Relaxed point defects in Ti9Mg6N16 (R-3m)

Each is one defect in a periodic cell, named by the atoms that it adds and removes. Nearby atoms may have rearranged, and its site needn't be the most stable one. Unless it was free, the lattice is the bulk crystal's, which may come from another functional.

One interstitial Cu atom (CuMg18N48Ti27), relaxed in r2SCAN with the lattice free:
94
Lattice="-0.0005 -3.4925 9.888 -9.0487 -8.7225 9.8915 9.0497 -8.7257 9.8895" pbc="T T T"
N -1.484 -2.644 3.788
N 1.487 -2.647 3.783
Ti -0.004 -1.809 4.954
N 0.001 -3.488 6.082
Ti -3.02 -5.247 7.52
Mg 0.012 -5.217 7.458
Ti 3.028 -5.214 7.511
N -3.003 -6.851 8.609
N 3.032 -6.808 8.636
N -1.624 -4.474 8.628
N 1.639 -4.457 8.627
N -6.027 -7.005 8.749
N 0.015 -7.006 8.748
N 6.043 -7.019 8.745
Ti -6.078 -8.635 9.908
Ti 0.038 -8.637 9.906
Ti 6.029 -8.628 9.916
Cu -3.037 -8.389 9.929
Ti 1.51 -6.05 9.869
Ti 4.463 -6.084 9.854
Ti -1.52 -6.006 9.864
N -4.643 -7.823 11.14
N -1.389 -7.832 11.139
N 1.347 -7.796 11.128
N 4.679 -7.789 11.129
N -0.002 -5.394 11.133
Ti -0.022 -6.974 12.246
Mg -7.569 -9.596 12.297
Mg -4.509 -9.606 12.319
Mg -1.511 -9.606 12.323
Mg 1.549 -9.597 12.289
Mg 4.507 -9.58 12.299
Mg 7.572 -9.58 12.292
Mg -3.014 -6.994 12.337
Mg 3.01 -7.039 12.269
N -4.5 -11.368 13.673
N -1.52 -11.367 13.676
N 1.542 -11.373 13.671
N 4.512 -11.367 13.681
N -6.031 -8.752 13.689
N 0.009 -8.753 13.687
N 6.039 -8.752 13.685
N -3.014 -8.723 13.697
N 3.02 -8.72 13.678
Ti -3.011 -10.528 14.837
Ti 3.028 -10.533 14.845
Ti -6.047 -10.443 14.822
Ti 0.016 -10.445 14.821
Ti 6.034 -10.445 14.83
Ti -4.494 -7.884 14.831
Ti -1.527 -7.879 14.838
Ti 1.54 -7.877 14.806
Ti 4.511 -7.866 14.808
N -6.027 -12.261 15.979
N 0.007 -12.262 15.978
N 6.039 -12.272 15.987
N -3.014 -12.21 15.956
N 3.02 -12.212 15.972
N -4.522 -9.608 15.97
N -1.498 -9.611 15.966
N 1.522 -9.61 15.97
N 4.531 -9.612 15.965
Mg -3.014 -13.959 17.332
Mg 3.008 -13.941 17.349
Mg -4.513 -11.363 17.332
Mg -1.509 -11.364 17.328
Ti -0.019 -13.939 17.401
Mg -7.577 -11.366 17.366
Mg 1.557 -11.369 17.372
Mg 4.499 -11.382 17.37
Mg 7.579 -11.383 17.376
N 0.004 -15.531 18.528
N -4.608 -13.187 18.52
N -1.42 -13.183 18.515
N 1.378 -13.188 18.52
N 4.641 -13.194 18.516
Ti 1.458 -14.778 19.744
Ti -1.494 -14.805 19.758
Ti 4.492 -14.728 19.764
N -6.034 -13.997 20.903
N 0.016 -13.998 20.903
N 6.04 -13.987 20.902
N -1.66 -16.505 21.016
N 1.672 -16.527 21.023
N -3.002 -14.089 21.023
N 3.039 -14.117 21.027
Ti -3.018 -15.665 22.129
Ti 3.036 -15.698 22.137
Mg 0.011 -15.762 22.16
N 0.002 -17.444 23.568
Ti -1.483 -16.596 24.691
Ti 1.489 -16.595 24.704
N -1.501 -18.333 25.859
N 1.508 -18.337 25.857
